Relaxed structures: amorphous SiO2/HfO2 with an oxide layer of 75% Ga and 25% Zr

Each slab has the added oxide between SiO2 below and HfO2 above. Learned potentials melted, quenched and relaxed it. DFT then relaxed only its middle, for up to 12 steps.

A slab (Ga6Hf24O109Si24Zr2), relaxed in r2SCAN:
165
Lattice="10.5 0 0 0 10.5 0 0 0 29" pbc="T T F"
O 0.204 5.249 5.329
O 2.096 7.242 5.463
O 9.776 2.42 5.584
O 7.091 1.838 5.73
O 10 7.893 5.685
O 7.37 8.236 5.668
O 4.869 7.239 5.799
O 8.949 10.359 5.793
Si 0.604 6.722 5.95
Si 8.625 1.405 6.216
Si 10.411 3.842 6.166
O 4.255 3.054 6.335
Si 3.409 7.758 6.307
Si 8.78 8.806 6.266
O 3.461 9.398 6.332
Si 6.324 7.329 6.52
Si 5.748 2.313 6.617
O 1.421 3.504 6.749
O 7.015 5.874 6.71
O 5.224 0.851 7.138
O 9.135 4.276 7.079
O 2.651 1.291 7.325
Si 2.862 2.906 7.256
Si 3.783 0.12 7.363
O 6.499 3.457 7.489
Si 7.624 4.631 7.533
O 0.657 6.54 7.567
O 3.221 7.095 7.785
O 8.755 1.414 7.859
O 8.639 8.682 7.915
O 6.136 8.044 7.984
Si 1.826 6.92 8.609
O 3.176 3.6 8.714
O 3.758 9.966 8.824
Si 7.291 8.768 8.874
O 7.843 4.937 9.097
O 7.026 10.352 9.122
Si 8.273 0.968 9.337
O 1.582 8.38 9.305
O 0.051 3.875 9.381
Si 1.722 4.049 9.625
O 1.926 5.694 9.711
Si 8.929 3.935 9.928
Si 2.605 9.539 9.893
O 8.12 2.485 9.96
O 7.645 7.987 10.225
O 9.313 0.258 10.359
O 1.784 0.366 10.363
O 1.972 3.062 10.884
O 3.347 8.78 11.112
Si 1.568 1.58 11.444
O 9.029 4.362 11.487
Si 7.812 8.28 11.803
Si 9.308 0.362 12.04
O 0.046 1.667 11.997
O 7.91 9.839 12.17
O 6.481 7.649 12.448
Zr 3.058 7.484 12.528
O 9.131 7.557 12.459
O 2.62 1.229 12.622
O 3.737 5.63 12.605
O 8.384 1.541 12.86
O 10.294 9.859 12.959
O 1.221 7.646 13.134
Hf 9.042 3.501 13.241
O 5.138 0.668 13.313
Si 10.248 8.288 13.389
O 4.392 3.118 13.454
Si 3.81 1.599 13.606
Ga 6.76 1.53 13.69
O 2.014 3.973 13.665
Si 3.535 4.492 13.732
O 4.391 8.129 13.856
O 7.173 3.392 14.006
Si 5.957 7.506 13.958
O 9.693 5.159 14.392
O 6.164 5.997 14.386
O 10.285 2.755 14.81
Ga 0.858 4.309 14.945
O 9.939 8.038 15.011
O 6.51 8.592 15.021
O 3.4 1.155 15.131
O 3.955 4.947 15.258
Zr 4.957 9.819 15.336
O 6.649 0.757 15.352
Hf 6.224 4.512 15.676
O 1.391 5.716 16.019
Hf 9.698 6.046 16.239
O 9.339 0.306 16.374
O 3.801 8.598 16.351
O 5.242 2.796 16.45
Ga 10.027 9.175 16.513
Hf 9.692 2.186 16.645
O 7.677 2.8 16.616
O 7.778 5.595 16.623
Si 6.452 1.64 16.726
O 4.941 0.506 17.12
Hf 3.301 1.927 17.125
Hf 3.206 5.795 17.134
O 1.21 1.768 17.198
O 10.175 4.278 17.268
O 5.361 5.471 17.335
O 1.056 9.524 17.498
O 9.709 7.577 17.581
O 2.816 3.936 17.753
Ga 2.906 9.038 17.88
O 7.026 0.753 18.008
O 2.13 7.304 18.109
Ga 6.997 5.502 18.372
O 2.948 0.412 18.511
O 9.642 2.003 18.892
Hf 0.873 0.601 18.95
O 4.334 2.346 19.061
O 4.368 8.89 19.109
O 8.428 4.787 19.24
Hf 0.448 7.828 19.203
O 9.665 9.795 19.213
Hf 5.207 0.414 19.276
Hf 10.175 4.112 19.329
O 3.697 5.77 19.375
Hf 8.187 0.607 19.64
Ga 4.784 7.247 19.741
Hf 3.338 3.84 19.758
O 0.746 5.817 19.825
O 1.522 2.638 19.908
O 6.349 6.297 19.854
O 6.672 1.996 20.05
O 1.503 9.343 19.992
O 6.708 9.676 19.983
O 5.119 0.624 21.559
O 10.37 0.625 21.558
O 5.119 4.124 21.56
O 10.37 4.123 21.555
O 5.12 7.623 21.556
O 10.369 7.63 21.557
O 2.397 7.629 21.749
O 2.398 0.628 21.752
O 7.648 0.621 21.757
O 2.398 4.127 21.754
O 7.646 4.12 21.754
O 7.647 7.625 21.755
Hf 1.284 2.377 22.04
Hf 6.532 2.371 22.043
Hf 1.283 5.879 22.037
Hf 6.533 5.873 22.042
Hf 1.28 9.378 22.038
Hf 6.533 9.374 22.043
Hf 3.867 0.625 23.143
Hf 9.12 0.623 23.145
Hf 3.869 4.126 23.145
Hf 9.12 4.122 23.141
Hf 3.867 7.627 23.14
Hf 9.12 7.626 23.143
O 5.164 2.374 23.517
O 10.415 2.377 23.513
O 5.166 5.878 23.516
O 10.416 5.878 23.51
O 5.158 9.374 23.511
O 10.411 9.378 23.513
O 2.722 2.378 23.569
O 7.973 2.374 23.57
O 2.723 5.879 23.564
O 7.975 5.873 23.566
O 2.716 9.378 23.568
O 7.968 9.374 23.576

A slab (Ga6Hf24O109Si24Zr2), relaxed in r2SCAN:
165
Lattice="10.5 0 0 0 10.5 0 0 0 29" pbc="T T F"
O 7.592 0.254 5.378
O 5.003 0.852 5.369
O 8.409 8.034 5.383
O 10.147 10.115 5.604
O 2.281 0.068 5.655
O 4.732 4.597 5.818
O 7.334 5.437 5.756
O 6.743 2.852 5.924
Si 8.635 9.6 5.906
Si 6.46 1.243 6.039
O 3.147 2.494 6.122
O 2.041 4.934 6.092
Si 3.574 0.929 6.167
O 9.927 5.965 6.189
Si 8.407 6.592 6.214
Si 6.264 4.363 6.374
Si 3.355 4.049 6.507
Si 0.918 10.482 6.553
Si 0.693 5.272 6.96
O 0.814 1.424 7.275
O 8.428 9.501 7.515
O 3.861 0.274 7.643
O 6.341 0.931 7.631
O 0.218 3.897 7.624
O 7.872 6.981 7.706
O 5.873 8.886 7.822
O 0.94 9.397 7.757
O 6.105 4.55 8.005
O 3.555 4.084 8.132
O 1.153 6.205 8.187
Si 7.405 8.448 8.211
Si 5.293 10.36 8.283
Si 0.314 2.493 8.366
O 9.287 2.164 8.759
Si 4.897 4.13 9.046
O 9.569 7.206 9.363
Si 0.806 9.659 9.392
O 1.386 2.67 9.548
Si 0.609 6.814 9.551
O 9.777 10.217 9.719
O 7.438 8.506 9.799
O 4.491 5.397 9.978
O 1.28 8.226 9.997
O 5.185 10.099 9.954
Si 9.197 1.217 10.119
O 5.499 2.979 10.081
O 1.773 0.218 10.171
Si 8.427 7.409 10.44
O 7.7 1.472 10.65
O 0.616 5.759 10.737
O 7.534 6.095 10.726
Si 1.381 1.668 10.825
O 4.332 7.734 11.116
O 10.295 1.654 11.26
Si 6.608 2.535 11.251
Si 4.244 6.138 11.375
Si 5.104 9.17 11.352
O 8.982 8.011 11.829
O 2.374 2.238 11.942
O 7.301 3.873 11.908
Si 6.998 5.448 12.113
O 2.882 5.574 12.129
O 6.477 8.746 12.23
O 5.4 5.578 12.367
Ga 1.027 6.126 12.401
O 5.988 1.761 12.522
O 4.317 10.004 12.494
Si 7.786 8.067 12.95
O 0.669 4.406 13.135
Hf 2.565 3.717 13.248
O 7.578 6.449 13.291
O 0.723 7.407 13.65
Hf 4.957 0.758 13.869
O 9.133 2.954 14.021
O 3.96 2.461 14.165
O 8.312 8.945 14.172
O 0.86 0.156 14.311
Si 10.4 3.826 14.647
O 3.581 4.944 14.659
O 1.362 2.953 14.912
Hf 9.954 9.625 15.116
Ga 4.889 3.742 15.203
O 0.002 5.395 15.2
Si 0.736 6.812 15.163
O 3.632 0.145 15.459
O 6.623 3.775 15.508
O 6.108 0.995 15.603
Hf 8.021 2.393 15.577
Zr 1.867 1.055 15.785
O 2.165 6.895 15.86
O 8.952 0.559 16.047
O 10.242 7.782 16.068
O 9.676 3.47 16.208
Ga 2.864 5.297 16.391
O 3.931 3.686 16.799
O 0.715 10.185 16.849
Zr 4.788 0.41 17.237
O 1.352 4.937 17.576
O 2.946 1.362 17.685
O 8.359 2.261 17.847
O 0.523 2.139 17.942
Ga 9.988 7.463 17.909
Hf 9.736 0.539 18.019
O 9.058 5.83 18.041
O 3.769 5.899 18.028
O 3.671 9.075 17.953
Hf 10.092 3.964 18.127
O 9.018 9.047 18.098
O 6.206 9.887 18.22
Ga 4.656 3.712 18.438
O 5.483 1.969 18.512
Ga 4.511 7.528 18.496
O 6.259 7.301 19.006
O 1 7.442 18.97
O 6.245 4.284 19.127
Hf 1.976 1.982 19.395
Hf 7.22 2.353 19.436
Hf 2.095 5.602 19.367
Hf 7.485 9.076 19.411
Hf 2.191 9.247 19.404
O 0.756 0.198 19.5
Hf 7.582 5.759 19.459
O 8.354 0.498 19.814
O 3.386 3.787 19.788
O 0.863 3.95 19.77
O 8.625 3.916 19.878
O 3.293 0.391 20.007
O 3.342 7.443 19.995
O 8.62 7.421 20.03
O 2.171 2.16 21.56
O 7.419 2.163 21.571
O 2.168 5.664 21.565
O 7.415 5.666 21.577
O 2.166 9.155 21.56
O 7.414 9.159 21.573
O 4.7 2.159 21.762
O 9.947 2.161 21.766
O 4.698 5.659 21.758
O 9.944 5.661 21.765
O 4.695 9.157 21.767
O 9.943 9.156 21.769
Hf 3.586 0.408 22.044
Hf 3.584 3.908 22.043
Hf 3.581 7.407 22.046
Hf 8.834 0.409 22.055
Hf 8.832 3.909 22.058
Hf 8.828 7.409 22.06
Hf 0.924 2.157 23.149
Hf 6.169 2.158 23.155
Hf 0.919 5.658 23.151
Hf 6.164 5.658 23.158
Hf 0.923 9.155 23.15
Hf 6.168 9.157 23.158
O 2.217 0.405 23.514
O 7.464 0.41 23.526
O 2.217 3.904 23.517
O 7.464 3.906 23.532
O 2.217 7.41 23.524
O 7.464 7.413 23.538
O 5.022 0.409 23.578
O 10.277 0.409 23.578
O 5.021 3.911 23.575
O 10.276 3.911 23.58
O 5.021 7.405 23.578
O 10.275 7.406 23.582

A slab (Ga6Hf24O109Si24Zr2), relaxed in r2SCAN:
165
Lattice="10.5 0 0 0 10.5 0 0 0 29" pbc="T T F"
O 1.678 7.81 5.271
O 2.26 10.498 5.503
O 1.025 2.388 5.713
O 9.948 6.637 5.736
O 1.518 5.007 5.768
O 4.038 8.484 5.923
O 7.526 5.428 6.042
Si 2.509 8.99 6.029
Si 1.042 6.544 6.052
Si 2.102 1.363 6.379
O 3.497 2.172 6.369
O 5.747 3.474 6.443
O 5.216 6.1 6.403
O 5.687 0.768 6.529
Si 0.705 3.779 6.488
O 9.637 4.157 6.462
Si 9.001 5.64 6.59
Si 6.244 4.941 6.889
Si 4.938 7.596 6.931
Si 4.978 2.168 6.983
O 6.199 8.6 7.203
O 2.074 9.091 7.581
O 1.365 6.654 7.651
Si 6.011 10.142 7.67
O 1.629 1.094 7.927
O 0.963 3.523 8.09
O 8.922 6.267 8.082
O 7.383 0.137 8.338
O 4.189 7.248 8.299
O 9.574 1.588 8.387
O 6.573 4.87 8.496
O 4.911 2.234 8.626
Si 1.471 7.997 8.577
Si 0.591 2.062 8.73
O 4.709 10.22 8.695
O 10.448 8.305 9.004
Si 8.236 1.189 9.206
O 7.434 2.567 9.407
Si 9.435 7.093 9.352
Si 4.619 0.998 9.68
Si 6.933 4.023 9.85
Si 3.859 7.383 9.867
O 2.319 7.862 9.929
O 8.176 7.631 10.238
O 0.841 2.035 10.306
O 10.269 6.049 10.279
O 3.204 0.947 10.447
O 3.01 3.524 10.49
O 3.971 5.933 10.515
O 8.735 0.593 10.644
O 4.771 8.384 10.73
O 5.737 0.947 10.846
O 5.64 3.968 10.848
O 8.123 4.649 10.754
Si 2.291 2.152 11.003
Si 4.135 4.488 11.133
Si 9.442 5.29 11.446
Si 8.043 7.69 11.868
Si 8.692 0.226 12.221
O 10.425 4.294 12.2
Si 5.155 8.296 12.308
O 6.538 7.456 12.381
O 8.569 9.117 12.367
Si 5.814 0.789 12.473
O 8.945 6.473 12.485
O 2.085 2.236 12.584
O 3.751 4.53 12.733
O 7.385 0.951 12.864
O 5.357 9.787 12.869
O 9.98 0.624 13.144
O 4.009 7.561 13.127
O 4.873 1.811 13.234
Zr 1.452 3.944 13.389
Ga 4.548 3.388 13.972
O 1.445 6.007 14.143
Ga 3.055 6.939 14.447
Ga 0.06 10.342 14.622
O 0.332 3.171 14.765
O 5.901 4.045 14.913
O 9.888 8.706 14.98
O 2.986 3.633 15.085
O 2.095 8.221 15.374
Zr 0.115 7.016 15.492
O 1.288 0.402 15.84
O 9.094 5.644 15.909
O 3.873 6.016 15.881
Ga 2.813 9.788 15.95
O 4.413 0.061 16.144
O 8.277 2.491 16.298
Ga 6.646 3.346 16.305
Hf 9.855 3.747 16.274
Si 2.924 4.729 16.266
O 1.372 5.141 16.688
O 10.26 7.296 17.637
O 6.205 2.155 17.689
O 10.332 2.266 17.7
O 3.651 4.316 17.669
O 6.649 4.712 17.682
O 6.522 7.263 17.772
O 9.874 10.216 17.832
O 2.998 1.826 17.921
O 2.647 9.695 17.852
O 6.668 10.153 17.853
Hf 4.746 0.734 17.966
Hf 8.235 0.937 18.016
Hf 1.248 0.812 18.117
O 9.82 4.744 18.138
Hf 8.272 6.136 18.08
Hf 4.808 6.152 18.102
O 2.911 6.882 18.213
Ga 1.166 6.175 18.447
Hf 6.547 8.755 19.315
O 8.257 2.392 19.41
Hf 3.093 3.298 19.413
Hf 6.461 3.513 19.424
O 8.345 7.657 19.443
Hf 10.018 8.817 19.351
Hf 10.136 3.369 19.504
Hf 2.952 8.538 19.456
O 4.824 7.613 19.556
O 1.308 2.255 19.718
O 4.798 2.329 19.734
O 1.348 4.81 19.742
O 4.701 10.085 19.691
O 4.838 4.931 19.782
O 8.028 5.009 19.849
O 1.116 7.603 19.777
O 1.172 10.156 19.83
O 8.261 10.204 19.828
O 2.988 3.781 21.496
O 6.491 3.781 21.497
O 9.991 3.783 21.499
O 2.99 9.031 21.485
O 6.487 9.034 21.485
O 9.991 9.037 21.483
O 2.989 1.057 21.679
O 6.489 1.058 21.683
O 9.989 1.062 21.681
O 2.99 6.305 21.69
O 6.491 6.306 21.689
O 9.99 6.308 21.679
Hf 1.239 5.191 21.98
Hf 4.74 5.191 21.981
Hf 8.241 5.19 21.981
Hf 1.239 10.443 21.967
Hf 4.738 10.441 21.965
Hf 8.24 10.444 21.966
Hf 2.99 2.523 23.075
Hf 6.49 2.523 23.077
Hf 9.99 2.524 23.079
Hf 2.99 7.78 23.072
Hf 6.491 7.78 23.071
Hf 9.991 7.778 23.066
O 4.738 3.817 23.45
O 1.238 9.069 23.438
O 4.738 9.07 23.439
O 8.236 9.069 23.435
O 1.239 1.374 23.498
O 4.738 1.375 23.495
O 8.239 1.375 23.499
O 1.241 3.817 23.452
O 8.239 3.816 23.453
O 1.235 6.629 23.501
O 4.74 6.63 23.504
O 8.243 6.631 23.501

A slab (Ga6Hf24O109Si24Zr2), relaxed in r2SCAN:
165
Lattice="10.5 0 0 0 10.5 0 0 0 29" pbc="T T F"
O 0.426 2.668 5.328
O 5.72 2.302 5.393
O 3.056 2.138 5.451
O 8.345 2.953 5.481
O 6.562 4.777 5.959
Si 6.883 3.196 6.089
Si 4.426 1.811 6.242
Si 9.728 3.36 6.189
Si 1.737 2.535 6.284
O 10.031 4.957 6.314
O 4.343 6.039 6.283
O 3.531 8.483 6.362
O 1.696 6.511 6.462
O 4.562 0.267 6.618
Si 3.181 6.99 6.864
Si 5.746 5.693 7.008
O 1.871 3.975 7.053
Si 0.891 5.282 7.154
O 1.403 1.349 7.36
O 6.633 6.939 7.496
Si 4.098 9.515 7.484
O 4.299 2.592 7.665
O 6.863 2.815 7.683
O 9.836 2.84 7.743
O 9.449 0.381 8.218
Si 0.095 1.511 8.316
O 5.412 4.876 8.369
O 5.341 8.984 8.374
Si 5.512 3.273 8.483
O 3.284 7.019 8.498
O 10.311 8.309 8.482
O 7.892 8.933 8.546
O 2.936 9.624 8.636
O 0.522 5.616 8.693
Si 6.588 8.017 8.7
Si 9.293 9.467 8.994
Si 0.182 7.028 9.435
Si 2.887 8.215 9.538
O 0.6 1.648 9.873
O 5.28 2.891 10.006
O 6.754 7.285 10.135
O 1.484 7.68 10.165
O 9.402 6.662 10.344
O 9.332 9.692 10.615
O 3.992 8.367 10.702
O 3.037 1.584 10.896
Si 1.507 2.116 11.124
Si 7.959 6.752 11.112
Si 4.58 2.045 11.169
O 5.689 0.873 11.445
O 1.373 3.702 11.451
O 7.503 5.374 11.752
O 7.892 2.416 12.105
Si 8.953 9.312 12.157
O 8.246 7.871 12.26
Si 3.978 8.079 12.289
Si 6.947 1.172 12.432
O 4.543 2.944 12.502
O 2.375 7.881 12.567
O 0.873 1.629 12.669
O 4.745 6.692 12.673
O 7.785 10.33 12.739
Ga 7.894 4.066 12.905
Ga 0.593 3.594 13.081
O 10.241 9.487 13.097
O 4.514 9.318 13.184
O 9.572 4.439 13.672
O 6.247 1.429 13.948
Si 5.033 2.708 14.047
O 6.336 3.943 13.988
Si 1.842 7.929 14.06
Hf 0.407 0.437 14.299
Zr 5.221 5.68 14.277
O 0.563 7.042 14.352
O 3.837 1.542 14.598
O 1.99 9.49 14.634
Ga 3.918 10.162 14.669
O 1.286 3.847 14.766
O 6.84 6.583 14.818
O 4.155 3.854 14.932
O 3.174 7.279 14.861
O 9.164 0.86 15.063
Ga 0.152 5.457 15.163
Zr 7.331 0.187 15.453
Ga 2.655 2.757 15.63
O 8.083 8.767 15.572
O 1.477 1.193 15.884
Si 7.834 7.228 15.899
O 5.217 10.003 15.985
O 9.072 6.099 16.11
O 4.669 6.052 16.327
Si 3.142 6.648 16.332
O 1.814 5.715 16.421
O 6.694 1.545 16.763
O 3.017 2.462 17.457
O 7.2 7.113 17.478
O 3.022 7.538 17.669
Hf 5.375 0.455 17.873
Hf 1.588 0.775 17.954
O 10.267 1.783 17.985
O 7.041 4.574 18.016
O 10.474 9.829 17.966
O 7.282 9.997 18.004
O 3.418 10.221 18.029
O 10.469 4.535 18.056
O 10.488 7.053 18.124
Hf 5.403 5.76 18.243
O 3.519 4.97 18.34
Hf 8.836 5.809 18.282
Ga 8.96 0.47 18.483
Hf 1.598 5.869 18.511
O 5.227 2.111 19.131
O 5.274 7.386 19.342
Hf 3.421 3.232 19.367
Hf 7.049 8.528 19.446
Hf 3.413 8.679 19.417
Hf 10.402 3.112 19.484
Hf 6.941 3.219 19.532
Hf 0.034 8.501 19.502
O 1.75 2.025 19.589
O 8.458 1.954 19.572
O 8.586 7.253 19.697
O 5.292 9.84 19.807
O 1.825 7.338 19.873
O 1.708 9.841 19.895
O 1.653 4.475 19.992
O 8.732 4.506 19.957
O 5.315 4.554 19.978
O 8.8 9.774 19.991
O 3.483 3.399 21.604
O 6.99 3.397 21.607
O 10.481 3.399 21.607
O 6.986 8.646 21.599
O 10.48 8.65 21.596
O 3.482 8.651 21.597
O 3.484 0.677 21.793
O 6.984 0.674 21.788
O 10.48 0.677 21.791
O 3.48 5.923 21.8
O 6.983 5.923 21.799
O 10.479 5.924 21.799
Hf 1.728 4.809 22.089
Hf 5.231 4.811 22.091
Hf 8.731 4.806 22.094
Hf 1.73 10.062 22.077
Hf 5.232 10.06 22.08
Hf 8.732 10.056 22.076
Hf 3.483 2.146 23.186
Hf 6.984 2.139 23.186
Hf 10.48 2.142 23.186
Hf 3.479 7.399 23.183
Hf 6.982 7.396 23.185
Hf 10.479 7.398 23.183
O 1.728 8.69 23.549
O 1.731 0.995 23.605
O 5.236 0.995 23.609
O 8.73 0.99 23.607
O 1.733 3.436 23.561
O 5.23 3.437 23.56
O 8.732 3.433 23.569
O 1.728 6.249 23.613
O 8.729 6.247 23.616
O 5.231 6.251 23.613
O 5.227 8.691 23.555
O 8.731 8.688 23.555

A slab (Ga6Hf24O109Si24Zr2), relaxed in r2SCAN:
165
Lattice="10.5 0 0 0 10.5 0 0 0 29" pbc="T T F"
O 8.34 2.939 5.321
O 9.342 5.638 5.561
O 2.795 9.296 5.752
O 4.373 0.968 5.909
O 0.444 3.66 5.92
O 0.24 7.899 5.885
Si 9.357 4.074 6.007
O 2.63 5.498 6.026
O 7.881 7.636 6.282
O 5.598 9.187 6.332
O 5.832 3.13 6.45
Si 9.432 7.019 6.428
O 2.979 3.093 6.526
Si 4.148 9.952 6.457
O 5.072 6.774 6.619
Si 1.552 8.604 6.624
Si 7.42 2.819 6.73
Si 1.805 4.212 6.651
Si 4.413 2.364 6.758
Si 6.339 7.835 6.896
Si 3.541 6.37 7.074
O 8.438 3.956 7.405
O 2.469 7.542 7.489
O 0.802 9.751 7.488
O 7.462 1.465 7.663
O 9.897 6.681 7.969
O 3.784 10.035 8.049
O 1.189 4.68 8.108
O 4.423 2.023 8.346
O 3.766 5.393 8.349
O 6.7 7.83 8.473
Si 0.62 0.262 8.727
O 9.77 1.144 8.714
O 1.883 1.278 8.728
Si 3.447 0.871 8.911
Si 0.252 5.694 8.969
Si 8.202 1.289 9.117
O 6.062 4.304 9.344
Si 4.63 5.042 9.64
O 9.554 4.992 9.824
O 7.96 2.582 9.988
Si 6.311 7.529 10.046
O 7.956 10.477 10.036
O 1.069 6.567 10.084
O 0.692 9.89 10.145
O 5.089 6.453 10.291
O 3.805 1.09 10.51
O 3.691 3.983 10.464
Si 6.827 3.536 10.563
O 7.722 6.926 10.578
O 5.83 8.851 10.806
Si 8.635 5.67 11
Si 4.092 2.592 11.222
O 5.699 2.678 11.306
O 2.978 9.197 11.304
Si 1.45 9.545 11.546
O 7.598 4.551 11.551
Si 0.817 6.5 11.694
Si 8.105 10.489 11.662
Ga 4.635 9.656 11.856
O 9.763 6.15 12.062
O 6.673 0.46 12.227
O 9.223 1.073 12.152
O 0.901 8.097 12.306
O 1.813 5.513 12.427
O 8.484 9.079 12.38
O 3.338 2.487 12.629
O 1.099 0.138 12.691
O 0.557 2.767 13.107
Si 10.483 1.27 13.18
O 4.552 10.275 13.56
O 6.652 7.708 13.739
O 5.87 2.971 13.867
Si 7.993 8.633 13.889
Hf 1.34 4.336 14.028
Zr 6.272 0.884 14.121
Ga 4.097 2.644 14.255
Ga 0.537 8.011 14.268
O 8.258 4.956 14.427
O 0.648 6.236 14.631
O 9.242 7.929 14.633
O 10.072 0.944 14.709
O 7.6 9.975 14.74
Ga 6.672 4.343 14.843
O 5.287 5.692 14.913
O 3.1 3.982 14.972
Si 5.672 7.286 14.997
O 4.262 8.085 15.012
O 1.541 8.994 15.428
O 4.554 1.24 15.489
Ga 9.532 5.66 15.453
O 7.243 1.791 15.71
O 0.324 4.092 15.733
Zr 3.58 9.821 15.688
O 6.516 7.611 16.32
Hf 8.976 1.052 16.379
O 6.022 3.878 16.523
Hf 4.147 4.724 16.633
O 9.434 5.868 17.244
Ga 0.958 9.285 17.243
O 2.335 0.05 17.335
Hf 5.889 2.003 17.332
O 9.368 2.687 17.449
O 4.656 9.552 17.405
O 9.744 9.878 17.402
O 4.033 2.814 17.502
O 2.374 4.761 17.611
O 4.164 6.471 17.584
Hf 0.408 4.231 17.82
O 7.577 0.803 17.994
Hf 5.804 7.627 18.181
O 1.893 8.305 18.517
O 7.012 6.222 18.751
O 1.191 2.725 18.858
O 6.448 2.91 18.946
Hf 3.361 9.748 19
O 0.76 5.854 19.08
Hf 2.678 6.326 19.142
Hf 8.901 6.271 19.141
O 6.765 9.025 19.131
Hf 8.501 9.801 19.217
Hf 8.335 2.606 19.251
Hf 3.052 2.878 19.258
O 9.332 4.346 19.627
O 4.001 1.064 19.655
O 4.196 7.987 19.682
O 9.493 8.103 19.696
O 9.401 1.012 19.829
O 3.847 4.655 19.767
O 2.957 2.802 21.39
O 8.209 2.802 21.38
O 2.959 6.301 21.391
O 8.21 6.301 21.38
O 2.957 9.803 21.391
O 8.208 9.803 21.381
O 0.236 2.799 21.581
O 5.483 2.797 21.585
O 0.237 6.299 21.579
O 5.484 6.296 21.584
O 0.235 9.797 21.582
O 5.483 9.797 21.585
Hf 4.37 1.048 21.877
Hf 9.622 1.048 21.865
Hf 4.37 4.547 21.877
Hf 9.622 4.548 21.865
Hf 4.372 8.047 21.876
Hf 9.623 8.047 21.865
Hf 1.705 2.797 22.973
Hf 6.959 2.796 22.967
Hf 1.705 6.297 22.973
Hf 6.959 6.296 22.966
Hf 1.705 9.796 22.973
Hf 6.959 9.796 22.967
O 8.252 1.05 23.337
O 3 1.051 23.35
O 2.999 4.548 23.349
O 8.252 4.549 23.336
O 3 8.05 23.347
O 8.251 8.049 23.335
O 0.559 1.047 23.393
O 5.813 1.047 23.398
O 0.558 4.549 23.395
O 5.812 4.547 23.398
O 0.558 8.046 23.395
O 5.812 8.046 23.398
